Relaxed crystal structures

Pb2MnWO6 (Fm-3m), relaxed in r2SCAN+U:
{"group": "Fm-3m", "cell": {"a": 8.101}, "sites": [["Pb", "8c", 0.25, 0.25, 0.25], ["Mn", "4a", 0, 0, 0], ["W", "4b", 0.5, 0.5, 0.5], ["O", "24e", 0.2633, 0, 0]]}

Li2CoW2O8 (P-1), relaxed in r2SCAN+U:
{"group": "P-1", "cell": {"a": 4.924, "b": 5.623, "c": 5.865, "alpha": 108.88, "beta": 91.54, "gamma": 115.61}, "sites": [["Li", "2i", 0.4692, 0.9301, 0.2549], ["Co", "1a", 0, 0, 0], ["W", "2i", 0.2366, 0.4657, 0.6658], ["O", "2i", 0.0137, 0.7522, 0.1922], ["O", "2i", 0.0507, 0.7215, 0.6663], ["O", "2i", 0.4571, 0.2769, 0.5432], ["O", "2i", 0.4697, 0.2414, 0.0781]]}
